Relaxed structures from a DFT study of these cases:
- the reaction O-H* + Ru(tmm)(CO)3 → O-Ru(CO)3(tmm·H)* (Ru(tmm)(CO)3 = tricarbonyl(trimethylenemethane)ruthenium) at a full inhibitor layer of (dimethylamino)trimethylsilane (bound by SiMe3(NMe2) + H* → SiC3H9* + C2H7N; 2.7 per nm²), less one molecule per cell, on amorphous Al2O3 with 7.2 OH per nm²
- tricarbonyl(trimethylenemethane)ruthenium adsorbed on a full inhibitor layer of (dimethylamino)trimethylsilane (bound by SiMe3(NMe2) + H* → SiC3H9* + C2H7N; 2.7 per nm²), less one molecule per cell, on amorphous Al2O3 with 7.2 OH per nm²
- the reaction Ru(tmm)(CO)3 → Ru(tmm)(CO)2* + CO (Ru(tmm)(CO)3 = tricarbonyl(trimethylenemethane)ruthenium) at a full inhibitor layer of (dimethylamino)trimethylsilane (bound by SiMe3(NMe2) + H* → SiC3H9* + C2H7N; 2.7 per nm²), less one molecule per cell, on amorphous Al2O3 with 7.2 OH per nm²
- the reaction Ru(tmm)(CO)3 → Ru(tmm)(CO)2* + CO (Ru(tmm)(CO)3 = tricarbonyl(trimethylenemethane)ruthenium) at a full inhibitor layer of (dimethylamino)trimethylsilane (bound by SiMe3(NMe2) + H* → SiC3H9* + C2H7N; 2.7 per nm²) on amorphous Al2O3 with 7.2 OH per nm²
- the reaction O-H* + Ru(tmm)(CO)3 → O-Ru(CO)3(tmm·H)* (Ru(tmm)(CO)3 = tricarbonyl(trimethylenemethane)ruthenium) at a full inhibitor layer of (dimethylamino)trimethylsilane (bound by SiMe3(NMe2) + H* → SiC3H9* + C2H7N; 2.7 per nm²) on amorphous Al2O3 with 7.2 OH per nm²
- tricarbonyl(trimethylenemethane)ruthenium adsorbed on a full inhibitor layer of (dimethylamino)trimethylsilane (bound by SiMe3(NMe2) + H* → SiC3H9* + C2H7N; 2.7 per nm²) on amorphous Al2O3 with 7.2 OH per nm²

They can include metastable forms and reference structures, such as a clean host or a free molecule. Learned potentials proposed many of the starting structures, and made any amorphous part.

A slab (Al36C13H36O64RuSi2), relaxed in r2SCAN+rVV10 with the first 52 atoms held:
152
Lattice="10.3634 0 0 -0.0736 10.699 0 0 0 30" pbc="T T F"
H 0.559 4.656 6
H 9.607 0.713 6.199
H 5.632 10.403 6.731
O 0.467 5.129 6.829
O 9.748 10.666 6.761
H 9.216 6.821 7.071
O 5.081 10.394 7.52
H 5.85 3.325 7.611
H 1.074 0.032 7.696
O 8.667 6.339 7.703
O 9.895 2.857 7.856
O 7.309 9.059 7.923
O 7.394 1.112 8.008
O 5.21 2.731 8.013
O 2.407 3.369 8.13
Al 9.449 4.684 8.081
Al 1.776 5.05 8.104
O 2.843 6.349 8.106
Al 8.641 10.293 8.097
O 1.708 0.529 8.281
Al 1.059 2.227 8.485
Al 5.694 1.061 8.626
O 7.882 4.029 8.639
O 9.609 8.793 8.656
Al 8.473 2.212 8.85
Al 5.698 9.097 8.78
Al 8.071 7.672 8.858
O 3.776 9.044 9.201
Al 3.864 3.176 9.336
O 0.419 4.942 9.326
O 9.387 0.712 9.424
Al 3.141 7.388 9.432
O 4.031 1.361 9.509
O 6.329 7.542 9.528
Al 2.936 10.63 9.5
O 5.972 10.427 9.972
Al 6.879 4.149 10.114
O 0.801 2.328 10.245
O 5.134 4.168 10.174
Al 10.305 8.272 10.16
O 1.593 7.613 10.329
O 9.011 7.104 10.36
O 7.605 2.534 10.503
O 2.728 4.054 10.619
Al 0.226 0.58 10.739
O 4.096 6.629 10.674
Al 0.954 4.024 10.781
O 1.936 10.629 10.955
O 7.274 5.504 11.122
Al 5.875 6.843 11.183
O 9.971 9.604 11.252
Al 4.009 4.947 11.604
Al 5.871 10.115 11.638
Al 8.895 5.923 11.7
O 10.072 4.551 11.956
Al 8.003 1.816 12.095
Al 2.004 7.283 12.084
O 9.725 1.312 12.21
O 6.373 8.458 12.199
O 4.381 10.546 12.513
O 6.858 0.556 12.581
O 2.496 5.662 12.583
O 5.231 5.983 12.624
O 0.294 7.435 12.662
Al 2.546 10.412 12.668
O 4.495 3.599 12.806
Al 10.115 9.141 12.901
O 2.745 8.549 13.075
O 7.591 3.116 13.174
O 2.303 1.453 13.257
O 8.63 5.927 13.5
O 0.9 10.247 13.525
Al 0.383 1.233 13.726
Al 3.507 2.543 13.791
Al 6.005 3.346 13.815
Al 9.714 4.347 13.833
Al 7.092 8.529 13.88
Al 5.415 0.235 14.025
O 8.841 8.604 13.951
Al 2.271 5.408 14.317
Al 5.141 6.179 14.328
O 0.231 2.894 14.374
Al 9.959 7.047 14.434
O 5.057 1.901 14.499
O 0.567 5.531 14.543
O 2.597 3.72 14.797
O 6.506 7.165 14.802
O 6.686 10.017 14.797
H 1.638 3.346 14.852
O 6.027 4.739 14.926
O 3.496 6.594 14.908
Al 2.849 8.379 14.947
O 4.015 9.88 14.945
O 9.446 0.845 14.968
Al 7.649 5.626 15.083
O 0.988 8.059 15.178
O 8.645 4.157 15.339
Al 9.262 2.528 15.804
Al 8.084 10.649 15.752
O 8.857 6.753 15.915
H 4.155 9.97 15.905
H 0.763 8.416 16.049
O 1.898 0.87 16.1
H 8.545 7.609 16.272
O 7.684 1.6 16.37
H 5.52 0.277 16.816
O 2.915 8.627 16.775
C 1.344 0.322 16.925
O 8.504 9.391 16.864
H 1.261 5.374 17.021
H 7.134 1.802 17.13
H 2.646 7.821 17.228
O 10.181 2.625 17.259
H 3.718 1.674 17.473
H 2.474 4.215 17.604
C 5.56 10.59 17.822
C 1.591 4.793 17.889
H -0.021 7.183 17.868
H 8.765 5.326 18
H 6.459 10.028 18.007
H 0.927 8.673 18.139
Si 0.186 3.674 18.448
Si 8.866 9.069 18.45
C 3.825 1.321 18.491
C 0.08 8.08 18.483
H 7.312 7.116 18.57
H 1.885 5.491 18.677
Ru 3.722 9.723 18.751
H 9.754 0.649 18.902
C 5.034 0.678 18.856
C 9.052 4.713 18.856
H 8.204 4.075 19.125
H 3.268 1.86 19.246
C 4.2 7.964 19.237
C 7.556 7.973 19.201
H 8.086 0.468 19.446
H 6.626 8.496 19.411
C 8.983 10.666 19.391
H 0.305 7.751 19.5
O 4.442 6.905 19.617
H 9.235 5.383 19.699
H 1.259 1.859 19.792
C 2.276 9.749 19.943
C 0.701 2.771 20.004
H 7.924 7.572 20.15
C 5.038 0.071 20.16
H 9.333 10.502 20.412
H 5.835 10.208 20.475
H 10.192 2.478 20.593
H 1.324 3.412 20.634
O 1.516 9.87 20.799
H 4.498 0.57 20.957

A slab (Al36C12H36O63RuSi2), relaxed in r2SCAN+rVV10 with the first 52 atoms held:
150
Lattice="10.3634 0 0 -0.0736 10.699 0 0 0 30" pbc="T T F"
H 0.559 4.656 6
H 9.607 0.713 6.199
H 5.632 10.403 6.731
O 0.467 5.129 6.829
O 9.748 10.666 6.761
H 9.216 6.821 7.071
O 5.081 10.394 7.52
H 5.85 3.325 7.611
H 1.074 0.032 7.696
O 8.667 6.339 7.703
O 9.895 2.857 7.856
O 7.309 9.059 7.923
O 7.394 1.112 8.008
O 5.21 2.731 8.013
O 2.407 3.369 8.13
Al 9.449 4.684 8.081
Al 1.776 5.05 8.104
O 2.843 6.349 8.106
Al 8.641 10.293 8.097
O 1.708 0.529 8.281
Al 1.059 2.227 8.485
Al 5.694 1.061 8.626
O 7.882 4.029 8.639
O 9.609 8.793 8.656
Al 8.473 2.212 8.85
Al 5.698 9.097 8.78
Al 8.071 7.672 8.858
O 3.776 9.044 9.201
Al 3.864 3.176 9.336
O 0.419 4.942 9.326
O 9.387 0.712 9.424
Al 3.141 7.388 9.432
O 4.031 1.361 9.509
O 6.329 7.542 9.528
Al 2.936 10.63 9.5
O 5.972 10.427 9.972
Al 6.879 4.149 10.114
O 0.801 2.328 10.245
O 5.134 4.168 10.174
Al 10.305 8.272 10.16
O 1.593 7.613 10.329
O 9.011 7.104 10.36
O 7.605 2.534 10.503
O 2.728 4.054 10.619
Al 0.226 0.58 10.739
O 4.096 6.629 10.674
Al 0.954 4.024 10.781
O 1.936 10.629 10.955
O 7.274 5.504 11.122
Al 5.875 6.843 11.183
O 9.971 9.604 11.252
Al 4.009 4.947 11.604
Al 5.876 10.114 11.637
Al 8.894 5.923 11.7
O 10.069 4.549 11.952
Al 8.007 1.818 12.092
Al 2.001 7.279 12.084
O 9.727 1.305 12.216
O 6.374 8.455 12.196
O 4.38 10.535 12.506
O 6.855 0.566 12.572
O 2.491 5.657 12.579
O 5.232 5.98 12.622
O 0.291 7.436 12.665
Al 2.546 10.397 12.681
O 4.496 3.598 12.804
Al 10.106 9.138 12.898
O 2.747 8.535 13.079
O 7.604 3.123 13.17
O 2.313 1.429 13.32
O 8.626 5.926 13.499
O 0.896 10.235 13.524
Al 0.38 1.219 13.737
Al 3.513 2.551 13.801
Al 6.015 3.345 13.807
Al 9.703 4.339 13.828
Al 7.085 8.524 13.879
Al 5.394 0.238 14.016
O 8.834 8.606 13.951
Al 2.264 5.404 14.314
Al 5.142 6.168 14.326
O 0.231 2.889 14.364
Al 9.958 7.045 14.435
O 5.066 1.905 14.493
O 0.559 5.525 14.535
H 1.631 3.344 14.846
O 2.591 3.72 14.799
O 6.5 7.161 14.802
O 6.662 10.019 14.775
O 6.033 4.732 14.923
O 3.498 6.578 14.903
O 3.939 9.922 14.938
O 9.478 0.83 15.002
Al 2.847 8.361 14.954
Al 7.652 5.623 15.085
O 0.996 8.046 15.19
O 8.652 4.155 15.342
Al 8.065 10.66 15.734
Al 9.291 2.528 15.817
O 8.852 6.76 15.911
H 4.032 10.051 15.898
H 0.805 8.304 16.103
O 7.689 1.617 16.343
H 8.531 7.615 16.267
H 3.35 1.235 16.583
H 5.583 0.079 16.694
O 2.979 8.531 16.786
O 8.396 9.392 16.852
H 7.041 1.846 17.014
H 1.175 5.499 16.994
O 10.249 2.657 17.244
H 2.869 7.681 17.223
H 2.427 4.381 17.582
C 3.336 1.238 17.669
C 5.466 0.076 17.768
C 1.524 4.931 17.862
H 10.143 7.172 17.917
H 8.643 5.299 17.957
H 0.815 8.62 18.028
H 2.561 1.844 18.116
H 6.27 10.476 18.319
C 4.55 0.995 18.371
Si 0.169 3.748 18.42
Si 8.778 9.147 18.444
C -0.044 8.1 18.462
Ru 3.504 9.885 18.606
H 1.786 5.638 18.654
H 7.069 7.342 18.671
H 9.848 0.684 18.806
C 8.965 4.697 18.808
H 8.159 4.001 19.064
H 8.132 0.691 19.194
C 9.051 0.101 19.271
C 7.445 8.161 19.291
H 0.24 7.829 19.481
C 4.097 8.373 19.565
H 6.592 8.776 19.572
H 9.096 5.368 19.66
C 2.003 9.932 19.718
C 4.41 0.786 19.789
H 1.492 2.182 19.879
C 0.715 2.936 20.013
O 4.385 7.469 20.214
H 7.837 7.715 20.209
H 3.676 1.37 20.332
H 9.213 10.689 20.33
H 5.292 0.511 20.356
H 10.242 2.444 20.513
O 1.268 10.072 20.595
H 1.107 3.696 20.696
